Relaxed structures from a DFT study of interstitial H near the interface of amorphous Al2O3 on amorphous In3GaZn2O8

They can include metastable forms and reference structures, such as a clean host or a free molecule. Learned potentials proposed many of the starting structures, and made any amorphous part.

A periodic cell (Al52Ga10HIn30O158Zn20, charge -1), relaxed in r2SCAN:
271
Lattice="11 0 0 0 11 0 0 0 26.1985" pbc="T T T"
O 0.352 10.083 0.23
O 7.549 9.5 0.255
In 8.257 3.557 0.391
In 2.557 3.749 0.638
O 5.572 7.19 0.647
Zn 6.94 0.261 0.817
Zn 3.607 0.351 0.806
O 9.241 5.207 1.04
O 5.959 3.222 1.147
Ga 5.742 5.296 1.057
In 3.481 7.464 1.117
In 9.409 9.127 1.072
O 1.323 7.744 1.163
O 3.859 5.231 1.424
In 0.105 6.043 1.401
Zn 0.034 2.457 1.64
O 9.163 2.269 1.728
O 3.282 9.678 1.764
O 3.301 2.055 1.949
Zn 1.344 9.715 1.97
O 1.044 4.011 2.266
O 5.856 0.134 2.443
O 9.445 7.525 2.425
O 0.857 0.822 2.571
O 8.861 10.53 2.584
Zn 8.47 5.753 2.738
In 5.354 2.149 2.798
O 6.534 5.636 2.775
O 3.931 7.255 3.184
Zn 4.117 5.172 3.429
Ga 10.336 0.11 3.509
Ga 2.34 1.547 3.493
Zn 8.857 2.732 3.557
O 0.565 6.521 3.628
In 4.271 9.441 3.606
O 0.258 9.458 3.652
O 7.158 1.968 3.978
O 9.439 4.506 4.03
Ga 10.189 7.748 4.138
O 4.713 3.52 4.226
O 6.152 8.915 4.212
In 7.259 10.698 4.159
O 3.498 0.337 4.307
In 0.644 4.443 4.318
Zn 2.306 7.113 4.309
O 10.032 1.497 4.632
In 6.413 6.876 4.592
O 2.656 5.28 4.841
O 1.754 2.578 4.908
O 8.535 7.122 5.03
O 2.954 8.685 5.261
Zn 1.194 9.484 5.389
O 8.81 10.144 5.605
In 6.294 2.854 5.675
O 6.844 4.975 5.705
O 10.84 8.1 5.917
O 6.307 0.469 5.998
Zn 4.276 0.479 6.07
In 8.951 4.972 6.079
In 3.111 3.894 6.239
O 0.108 4.827 6.315
O 5.184 6.934 6.31
In 9.148 1.028 6.494
Zn 1.172 1.58 6.549
O 4.473 2.356 6.631
O 8.134 2.932 6.776
In 8.851 8.394 6.884
O 1.229 10.639 6.882
Zn 0.374 6.557 7.071
In 3.883 8.219 7.177
Zn 5.865 5.463 7.348
O 10.622 1.865 7.6
O 4.274 10.271 7.629
O 9.357 6.407 7.667
O 2.088 2.843 7.773
O 1.782 7.731 7.891
In 6.406 10.723 8.018
O 4.154 4.708 8.081
O 7.178 8.721 8.104
Ga 0.928 9.45 8.223
O 8.331 0.526 8.389
In 3.969 2.512 8.727
O 10.164 9.106 8.761
O 5.94 1.704 8.911
In 7.786 2.737 8.901
O 6.809 4.776 8.935
In 0.345 2.968 9.167
Zn 8.627 5.538 9.247
O 4.368 8.012 9.305
O 9.438 3.813 9.712
Zn 2.232 7.451 9.843
O 1.762 9.622 9.868
In 3.903 10.087 9.872
O 3.194 1.05 10.017
In 9.263 0.005 10.142
In 4.805 5.157 10.067
In 6.561 8.189 10.081
O 6.019 10.259 10.193
Ga 10.116 7.959 10.287
O 8.467 7.11 10.422
O 10.807 1.303 10.493
O 1.794 3.67 10.461
O 0.486 6.822 10.615
O 4.609 3.2 10.72
Zn 1.459 0.396 10.752
Zn 5.964 1.533 10.914
O 7.969 1.584 10.919
O 3.156 6.24 11.048
O 5.992 6.398 11.22
O 9.779 9.416 11.451
Ga 3.006 2.698 11.613
In 1.385 5.227 11.9
O 3.679 9.507 11.986
In 9.258 2.712 12.065
Zn 7.866 6.148 12.116
In 4.428 7.436 12.266
O 2.109 1.245 12.393
O 6.211 8.605 12.504
O 10.796 3.917 12.557
O 5.293 1.237 12.691
O 7.997 4.358 12.716
Zn 5.409 10.347 12.776
O 2.908 4.041 12.88
Ga 9.827 8.803 13.199
O 8.622 7.387 13.431
O 10.117 1.226 13.495
In 2.437 9.461 13.648
O 0.569 8.402 13.686
Ga 0.938 1.391 13.777
O 0.867 5.659 14.017
O 3.325 7.487 13.953
Ga 5.971 1.932 14.238
O 5.698 3.772 14.315
Al 10.935 4.213 14.284
Al 7.533 4.089 14.401
Zn 3.857 4.362 14.423
In 7.06 8.475 14.435
O 7.791 2.286 14.535
O 9.061 9.731 14.612
O 6.269 10.423 14.622
O 1.479 10.919 14.736
O 0.933 2.879 14.84
Al 0.773 7.117 14.91
O 9.479 4.443 15.317
In 9.321 0.882 15.442
O 7.267 5.6 15.383
O 3.471 9.468 15.547
O 10.252 7.268 15.811
Al 3.71 7.67 15.793
O 4.044 5.79 15.867
O 5.636 7.625 15.86
O 5.21 1.516 15.959
Al 8.861 6.139 16.066
Al 9.533 8.893 16.125
O 1.966 6.994 16.169
Al 6.12 0.007 16.258
O 3.044 3.602 16.3
Al 5.747 5.808 16.364
Al 2.385 10.612 16.352
O 8.063 8.018 16.525
Al 1.283 2.73 16.613
Al 2.396 5.289 16.681
O 7.765 0.398 16.791
O 2.187 1.266 16.825
O 10.47 2.103 16.905
O 10.282 10.167 16.945
Al 4.55 2.873 16.956
O 0.678 4.452 16.984
H 1.422 9.452 16.952
O 5.737 4.172 17.203
Al 9.765 3.729 17.253
O 5.697 9.735 17.368
Al 6.561 8.164 17.474
O 8.848 5.277 17.645
O 8.039 2.929 17.798
O 3.846 7.832 17.853
O 6.517 6.386 17.997
Al 7.232 4.475 18.136
O 3.21 10.622 18.07
Al 7.888 1.264 18.325
Al 0.413 9.684 18.261
O 2.518 5.447 18.436
Al 4.306 9.413 18.392
O 4.253 2.214 18.54
Al 2.654 1.231 18.645
O 1.489 2.687 18.669
Al 2.593 7.137 18.9
Al 1.085 4.475 19.041
O 1.191 8.193 19.002
O 10.238 3.601 19.1
O 0.864 0.215 19.198
O 6.452 0.631 19.192
Al 10.885 1.905 19.235
O 6.821 8.545 19.26
O 9.999 9.152 19.325
O 9.313 0.953 19.352
O 0.04 5.87 19.446
Al 7.169 6.815 19.732
O 7.436 4.789 19.892
Al 9.432 5.106 19.886
Al 10.619 7.549 19.906
Al 5.076 1.61 19.997
O 8.884 6.849 20.069
O 4.564 9.403 20.199
Al 6.394 10.021 20.331
Al 9.424 10.456 20.293
O 3.277 0.96 20.439
O 3.306 6.923 20.536
O 1.799 4.351 20.86
O 5.85 6.435 20.891
Al 1.069 0.168 21.019
O 0.537 1.873 21.041
O 5.905 2.877 21.011
O 7.949 10.339 21.145
Al 6.096 4.681 21.334
Al 4.785 7.831 21.312
O 5.526 0.424 21.413
O 2.113 9.864 21.538
Al 3.8 10.574 21.502
O 9.804 4.673 21.584
Al 2.896 5.55 21.584
O 0.162 7.488 21.599
O 10.53 10.506 21.638
Al 1.336 3.071 21.999
O 6.185 8.821 21.996
O 4.308 4.624 22.19
Al 6.485 1.72 22.335
Al 1.698 8.177 22.382
Al 0.088 5.781 22.466
O 3.609 8.28 22.626
O 8.15 2.315 22.706
Al 7.555 9.627 22.708
O 7.163 4.89 22.833
O 1.854 6.304 22.797
Al 8.805 4.12 22.943
O 2.717 2.429 22.996
O 0.574 4.002 23.267
O 3.935 10.946 23.33
O 9.039 8.997 23.434
Al 10.554 10.154 23.369
Al 4.088 3.438 23.501
O 6.977 0.122 23.602
O 0.936 0.449 23.592
O 5.55 2.438 23.701
O 9.818 5.946 23.729
O 0.752 8.838 23.848
Al 2.584 0.885 23.902
O 4.991 6.439 24.138
Al 6.559 5.802 24.244
Al 4.118 7.902 24.243
Al 8.516 1.536 24.283
Al 9.265 7.461 24.363
Al 5.364 10.814 24.377
O 9.771 0.352 24.61
O 9.312 3.412 24.601
O 7.553 7.19 24.801
O 5.344 9.112 24.846
Al 0.06 3.859 24.928
O 3.979 3.426 25.295
Al 0.502 0.64 25.405
O 2.792 8.049 25.372
O 2.349 0.703 25.614
Al 5.648 2.601 25.595
O 6.61 4.67 25.606
Al 0.996 8.431 25.612
O 7.427 1.828 25.667
O 10.246 7.789 25.794
Al 6.532 8.233 25.833
O 5.17 0.782 25.856
O 0.413 2.369 25.89
O 1.007 4.965 25.937

A periodic cell (Al52Ga10HIn30O158Zn20, charge -1), relaxed in r2SCAN:
271
Lattice="11 0 0 0 11 0 0 0 26.1985" pbc="T T T"
O 0.393 10.122 0.213
In 8.297 3.478 0.339
O 7.521 9.424 0.278
In 2.532 3.719 0.631
O 5.562 7.089 0.632
Zn 3.577 0.353 0.802
Zn 6.904 0.185 0.863
O 9.277 5.16 0.986
Ga 5.728 5.196 1.08
In 3.487 7.427 1.112
O 5.954 3.141 1.176
O 1.345 7.755 1.194
In 9.384 9.132 1.158
O 3.849 5.184 1.433
In 0.124 6.039 1.465
Zn 0.029 2.449 1.607
O 9.161 2.237 1.727
O 3.285 9.678 1.739
O 3.29 2.045 1.929
Zn 1.348 9.747 1.971
O 1.036 3.973 2.292
O 9.43 7.474 2.44
O 5.837 0.089 2.474
O 0.854 0.812 2.576
O 8.835 10.55 2.594
Zn 8.473 5.69 2.686
In 5.311 2.104 2.84
O 6.547 5.598 2.764
O 3.958 7.258 3.167
Zn 4.113 5.186 3.431
Ga 10.322 0.116 3.53
Ga 2.332 1.557 3.481
Zn 8.851 2.741 3.544
O 0.582 6.515 3.623
O 0.224 9.452 3.619
In 4.311 9.473 3.562
O 7.149 1.969 3.955
O 9.443 4.512 4.022
Ga 10.189 7.719 4.141
O 4.713 3.54 4.231
O 6.17 8.917 4.225
In 7.272 10.704 4.197
O 3.583 0.41 4.266
In 0.651 4.432 4.332
Zn 2.329 7.134 4.297
O 10.025 1.524 4.618
In 6.44 6.876 4.575
O 2.655 5.302 4.834
O 1.782 2.592 4.892
O 8.547 7.139 5.042
O 2.962 8.75 5.189
Zn 1.185 9.496 5.353
O 8.87 10.177 5.587
In 6.326 2.887 5.653
O 6.868 4.998 5.696
O 10.871 8.098 5.889
O 6.366 0.508 6.009
Zn 4.32 0.515 6.055
In 8.973 4.99 6.083
In 3.167 3.909 6.201
O 5.136 6.901 6.24
O 0.12 4.858 6.311
In 9.179 1.047 6.511
Zn 1.204 1.601 6.525
O 4.528 2.383 6.626
O 8.137 2.956 6.768
O 1.19 10.674 6.832
In 8.908 8.419 6.869
Zn 0.404 6.574 7.083
In 3.916 8.27 7.096
Zn 5.875 5.493 7.331
O 10.631 2.058 7.466
O 4.324 10.301 7.587
O 2.135 2.86 7.724
O 9.377 6.425 7.661
O 1.833 7.767 7.807
O 7.154 8.742 7.943
In 6.457 10.781 8.023
O 4.186 4.729 8.085
Ga 0.953 9.464 8.174
O 8.389 0.564 8.432
In 3.995 2.567 8.714
O 10.198 9.124 8.697
O 5.958 1.74 8.931
In 7.79 2.799 8.875
O 6.84 4.845 8.926
In 0.382 3.034 9.09
O 4.394 8.038 9.209
Zn 8.663 5.608 9.271
O 9.467 3.869 9.709
Zn 2.309 7.513 9.765
O 1.836 9.623 9.794
O 3.278 1.05 9.927
In 6.576 8.163 9.874
In 3.983 10.105 9.851
In 4.828 5.213 10.069
O 6.113 10.205 10.175
In 9.236 0.15 10.285
O 10.898 1.323 10.3
O 1.868 3.751 10.346
Ga 10.166 8.074 10.269
O 0.517 6.885 10.437
O 8.51 7.232 10.382
Zn 1.529 0.42 10.575
O 4.601 3.259 10.747
Zn 5.943 1.693 10.94
O 7.942 1.753 10.896
O 3.207 6.336 11.036
O 6.012 6.532 11.138
O 9.885 9.525 11.466
Ga 2.955 2.789 11.603
In 1.373 5.338 11.732
In 9.224 3.024 11.916
O 3.744 9.582 11.979
Zn 7.881 6.458 12.14
O 2.109 1.251 12.25
In 4.485 7.529 12.268
O 10.931 3.907 12.432
O 7.866 4.578 12.489
O 5.319 1.249 12.698
O 6.261 8.587 12.685
Zn 5.536 10.361 12.786
O 2.857 4.13 12.858
O 9.919 1.216 13.141
Ga 9.94 9.035 13.276
Ga 0.734 1.357 13.434
O 8.719 7.641 13.453
O 0.752 5.927 13.64
In 2.496 9.575 13.67
O 0.638 8.532 13.762
O 3.48 7.696 14.006
Ga 5.92 2.087 14.197
O 5.714 3.93 14.232
Al 0.129 4.343 14.2
Al 7.585 4.28 14.217
Zn 3.88 4.461 14.342
O 7.734 2.453 14.393
O 0.877 2.736 14.544
O 1.313 0.016 14.585
In 7.164 8.53 14.589
O 6.344 10.47 14.666
O 9.409 4.58 14.757
O 9.387 9.949 14.823
Al 0.736 7.126 14.868
In 9.139 1.105 15.164
O 7.301 5.751 15.34
O 4.067 5.835 15.831
O 10.194 7.262 15.838
Al 3.658 7.763 15.832
O 3.105 9.55 15.778
O 5.255 1.601 15.921
O 0.864 4.694 15.869
Al 9.048 5.876 15.898
O 5.631 7.734 15.969
O 1.967 7.063 16.107
Al 6.124 0.073 16.276
Al 1.156 2.82 16.275
O 3.041 3.548 16.259
Al 9.763 8.97 16.297
Al 1.773 10.647 16.294
Al 5.784 5.894 16.353
Al 2.397 5.309 16.496
O 10.306 2.204 16.599
O 8.072 8.557 16.658
O 7.794 0.437 16.788
Al 4.538 2.897 16.942
O 1.884 1.297 16.953
O 0.246 9.779 16.972
O 5.716 4.225 17.204
O 5.473 9.886 17.421
O 8.881 5.051 17.471
Al 6.538 8.318 17.504
Al 9.662 3.439 17.677
H 0.301 3.987 17.718
O 3.811 7.796 17.866
O 7.918 2.844 17.967
O 6.639 6.42 17.966
Al 7.229 4.481 18.116
O 2.361 5.327 18.303
Al 4.023 9.462 18.329
O 2.521 10.353 18.255
Al 7.851 1.167 18.387
O 4.18 2.075 18.454
Al 2.504 1.228 18.723
Al 0.77 9.631 18.708
Al 2.65 6.957 18.892
O 1.373 2.547 19.138
O 6.412 0.569 19.223
Al 1.101 4.344 19.196
O 1.273 7.989 19.161
O 6.787 8.552 19.272
O 10.102 9.045 19.322
O 9.267 0.831 19.399
O 9.951 3.378 19.486
O 10.97 5.679 19.571
O 0.646 0.141 19.727
Al 10.812 1.821 19.744
Al 7.18 6.822 19.7
O 7.441 4.772 19.895
Al 5.03 1.548 19.959
Al 10.629 7.407 19.955
Al 9.364 5.014 20.131
O 8.88 6.798 20.114
O 4.478 9.384 20.149
Al 6.345 9.991 20.328
Al 9.477 10.322 20.32
O 3.344 0.892 20.403
O 3.39 6.757 20.492
O 5.881 6.412 20.877
O 5.867 2.85 20.953
O 1.837 4.333 20.956
O 7.946 10.185 21.115
Al 6.076 4.662 21.311
Al 4.768 7.789 21.25
O 5.528 0.371 21.447
O 0.347 1.871 21.476
Al 3.754 10.507 21.505
Al 0.876 0.153 21.594
O 2.053 9.832 21.626
Al 2.938 5.527 21.664
O 0.145 7.41 21.667
O 9.727 4.704 21.841
O 10.344 10.351 21.853
O 6.118 8.778 21.966
Al 1.378 3.087 22.132
O 4.34 4.572 22.213
Al 6.402 1.715 22.271
Al 1.68 8.152 22.439
Al 0.149 5.762 22.623
O 3.611 8.23 22.585
O 8.097 2.127 22.727
Al 7.537 9.473 22.672
O 7.12 4.768 22.833
O 1.923 6.329 22.845
O 2.775 2.372 22.998
Al 8.674 3.853 22.96
O 0.708 4.075 23.363
O 3.938 10.871 23.352
O 0.992 0.379 23.538
Al 4.117 3.398 23.533
O 8.941 8.805 23.528
Al 10.402 9.921 23.537
O 5.556 2.363 23.699
O 7.016 10.937 23.669
Al 2.632 0.861 23.938
O 0.721 8.765 23.914
O 10.173 5.957 24.083
O 4.981 6.36 24.116
Al 4.108 7.825 24.216
Al 8.316 1.167 24.258
Al 6.527 5.681 24.262
Al 5.362 10.705 24.398
Al 9.272 7.339 24.545
O 9.766 0.251 24.626
O 9.267 3.514 24.591
O 5.362 9 24.829
Al 10.959 4.114 24.946
O 7.558 7.012 24.877
O 3.99 3.375 25.307
Al 0.479 0.697 25.385
O 2.801 8.032 25.365
O 2.314 0.79 25.624
Al 5.655 2.556 25.623
O 6.559 4.518 25.591
O 7.42 1.723 25.674
Al 1.008 8.433 25.681
O 5.153 0.712 25.846
O 0.334 2.446 25.835
Al 6.535 8.133 25.847
O 10.223 7.865 25.915
O 1.062 5.024 26.016

A periodic cell (Al52Ga10HIn30O158Zn20, charge -1), relaxed in r2SCAN:
271
Lattice="11 0 0 0 11 0 0 0 26.1985" pbc="T T T"
O 0.376 10.12 0.221
In 8.292 3.481 0.326
O 7.527 9.423 0.267
In 2.527 3.724 0.599
O 5.574 7.094 0.629
Zn 6.903 0.181 0.845
Zn 3.581 0.353 0.792
O 9.283 5.159 0.972
Ga 5.729 5.201 1.058
In 3.5 7.433 1.105
In 9.4 9.143 1.119
O 5.959 3.149 1.158
O 1.356 7.766 1.195
O 3.848 5.186 1.415
In 0.123 6.058 1.451
Zn 0.03 2.475 1.599
O 9.165 2.248 1.72
O 3.288 9.679 1.738
O 3.286 2.053 1.916
Zn 1.35 9.748 1.967
O 1.042 3.994 2.291
O 9.43 7.493 2.425
O 5.83 0.099 2.462
O 0.851 0.827 2.557
O 8.832 10.553 2.575
Zn 8.469 5.712 2.658
In 5.313 2.115 2.815
O 6.547 5.594 2.751
O 3.961 7.253 3.169
Zn 4.086 5.171 3.408
Ga 10.319 0.136 3.491
Ga 2.321 1.577 3.468
Zn 8.838 2.764 3.528
O 0.569 6.537 3.629
O 0.219 9.471 3.622
In 4.294 9.479 3.567
O 7.146 1.98 3.948
O 9.431 4.532 4.009
Ga 10.174 7.745 4.133
O 4.694 3.532 4.215
O 6.158 8.922 4.207
In 7.256 10.71 4.168
O 3.537 0.402 4.261
In 0.635 4.449 4.324
Zn 2.321 7.142 4.284
In 6.406 6.878 4.545
O 10.031 1.539 4.594
O 2.646 5.31 4.83
O 1.763 2.602 4.892
O 8.524 7.153 5.033
O 2.949 8.743 5.198
Zn 1.176 9.507 5.355
In 6.298 2.891 5.64
O 8.832 10.187 5.577
O 6.835 5.008 5.679
O 10.838 8.127 5.899
Zn 4.27 0.534 6.043
O 6.308 0.508 5.971
In 8.944 5.027 6.058
In 3.142 3.92 6.201
O 0.094 4.873 6.307
O 5.16 6.952 6.262
In 9.164 1.077 6.458
Zn 1.18 1.614 6.522
O 4.495 2.397 6.625
O 8.132 2.978 6.733
O 1.206 10.682 6.836
In 8.863 8.436 6.856
Zn 0.38 6.597 7.071
In 3.897 8.28 7.114
Zn 5.862 5.51 7.321
O 10.619 1.977 7.53
O 4.279 10.318 7.585
O 2.102 2.881 7.726
O 9.358 6.455 7.657
O 1.802 7.798 7.831
O 7.172 8.777 8.027
In 6.406 10.79 7.983
O 4.171 4.751 8.078
Ga 0.945 9.507 8.197
O 8.336 0.581 8.341
In 3.962 2.591 8.724
In 7.769 2.792 8.838
O 10.178 9.195 8.755
O 5.928 1.762 8.887
O 6.833 4.84 8.906
In 0.377 3.03 9.114
O 4.389 8.079 9.247
Zn 8.642 5.613 9.254
O 9.438 3.857 9.685
Zn 2.308 7.533 9.773
O 1.796 9.668 9.833
In 3.938 10.136 9.845
O 3.247 1.084 9.962
In 6.605 8.252 9.991
In 9.288 0.076 10.093
In 4.853 5.215 10.056
O 6.058 10.301 10.156
O 1.898 3.761 10.34
Ga 10.174 8.078 10.303
O 10.865 1.337 10.363
O 8.528 7.221 10.4
O 0.527 6.893 10.473
Zn 1.52 0.471 10.686
O 4.629 3.267 10.745
O 7.944 1.641 10.834
Zn 5.939 1.582 10.888
O 3.216 6.339 11.014
O 6.052 6.509 11.142
O 9.841 9.544 11.464
Ga 3.009 2.844 11.636
In 1.396 5.326 11.726
In 9.2 2.891 11.847
O 3.722 9.604 11.979
Zn 7.923 6.402 12.137
In 4.52 7.547 12.2
O 2.117 1.362 12.33
O 10.943 3.758 12.301
O 6.312 8.666 12.545
O 7.985 4.538 12.561
O 5.294 1.273 12.679
Zn 5.5 10.391 12.794
O 2.87 4.207 12.88
O 9.996 1.358 13.315
Ga 9.897 9.066 13.262
O 8.695 7.641 13.46
Ga 0.818 1.49 13.594
O 0.486 5.81 13.595
O 0.626 8.498 13.631
In 2.499 9.523 13.674
Al 10.894 4.227 13.985
O 3.62 7.68 13.966
Ga 5.844 2.116 14.194
O 5.659 3.957 14.205
Al 7.519 4.238 14.249
O 7.671 2.429 14.429
Zn 3.797 4.587 14.448
O 1.347 0.024 14.599
In 7.099 8.512 14.551
O 0.914 2.98 14.697
Al 0.641 7.096 14.706
O 6.266 10.432 14.68
O 9.421 9.955 14.829
O 9.43 4.494 14.928
In 9.106 1.104 15.23
O 7.305 5.731 15.328
O 1.987 6.649 15.642
O 10.21 7.254 15.79
Al 3.636 7.601 15.808
O 2.977 9.35 15.761
O 5.194 1.612 15.908
Al 9.007 5.928 15.917
O 4.128 5.799 15.98
O 5.662 7.718 15.964
Al 6.067 0.079 16.289
O 2.972 3.603 16.271
Al 9.775 8.953 16.298
Al 1.785 10.548 16.309
Al 1.239 2.693 16.43
Al 5.824 5.88 16.414
O 8.093 8.518 16.628
O 10.394 2.075 16.662
O 7.755 0.425 16.781
Al 2.27 5.305 16.847
O 2.05 1.193 16.886
Al 4.513 2.949 16.947
O 0.269 9.713 16.993
O 5.797 4.177 17.206
O 0.636 4.268 17.171
O 5.438 9.861 17.422
Al 9.823 3.55 17.49
O 8.925 5.128 17.494
Al 6.559 8.319 17.49
H 1.427 6.658 17.683
O 3.725 7.732 17.825
O 8.072 2.866 17.876
O 6.674 6.418 17.971
Al 7.307 4.446 18.12
O 2.537 10.302 18.247
Al 4.006 9.362 18.345
Al 7.892 1.208 18.359
O 4.219 2.063 18.432
O 2.731 5.066 18.593
Al 2.587 1.173 18.693
Al 0.799 9.608 18.755
Al 2.534 6.875 18.899
O 1.404 2.493 18.95
O 6.455 0.593 19.197
Al 1.187 4.306 19.179
O 10.179 3.477 19.293
O 6.824 8.555 19.253
O 10.1 9.045 19.308
O 9.285 0.876 19.4
O 1.364 8.117 19.495
Al 10.858 1.821 19.639
O 0.114 5.723 19.628
O 0.651 0.133 19.707
Al 7.227 6.821 19.691
Al 5.063 1.546 19.94
O 7.512 4.732 19.887
Al 10.675 7.441 20.021
Al 9.462 5.026 20.069
O 8.935 6.781 20.075
O 4.501 9.363 20.14
Al 6.363 9.988 20.305
Al 9.494 10.344 20.299
O 3.377 0.877 20.373
O 3.423 6.759 20.497
O 5.896 2.84 20.942
O 5.934 6.402 20.863
O 1.856 4.242 20.965
O 7.961 10.188 21.095
Al 4.776 7.762 21.241
Al 6.11 4.653 21.291
O 5.548 0.361 21.421
O 0.366 1.891 21.39
Al 3.772 10.493 21.495
Al 0.875 0.177 21.571
Al 2.955 5.482 21.597
O 2.066 9.881 21.662
O 9.766 4.656 21.787
O 0.061 7.432 21.763
O 10.349 10.368 21.842
O 6.137 8.767 21.956
Al 1.372 3.061 22.155
O 4.369 4.562 22.2
Al 6.423 1.698 22.261
Al 1.685 8.153 22.4
Al 0.153 5.746 22.608
O 3.617 8.25 22.576
O 8.117 2.125 22.702
Al 7.551 9.479 22.654
O 7.151 4.768 22.821
O 1.923 6.311 22.767
Al 8.7 3.849 22.932
O 2.785 2.354 22.998
O 3.964 10.878 23.342
O 0.71 4.062 23.375
O 0.973 0.43 23.523
Al 4.129 3.386 23.509
O 8.952 8.812 23.526
Al 10.414 9.927 23.522
O 5.573 2.356 23.687
O 7.031 10.951 23.651
Al 2.635 0.836 23.92
O 0.751 8.793 23.914
O 10.146 5.906 24.069
O 5.002 6.377 24.105
Al 8.339 1.194 24.248
Al 6.542 5.684 24.238
Al 4.117 7.836 24.199
Al 5.38 10.711 24.388
Al 9.287 7.329 24.518
O 9.772 0.251 24.629
O 9.272 3.464 24.575
O 5.37 9.009 24.826
Al 10.947 4.125 24.943
O 7.574 7.011 24.866
O 3.997 3.373 25.289
Al 0.481 0.703 25.377
O 2.813 8.019 25.361
O 2.314 0.744 25.609
Al 5.66 2.554 25.604
O 6.566 4.525 25.574
O 7.424 1.722 25.668
Al 1.023 8.434 25.67
O 5.16 0.714 25.841
O 0.366 2.455 25.841
Al 6.544 8.13 25.829
O 10.246 7.839 25.895
O 1.055 5.039 26.008
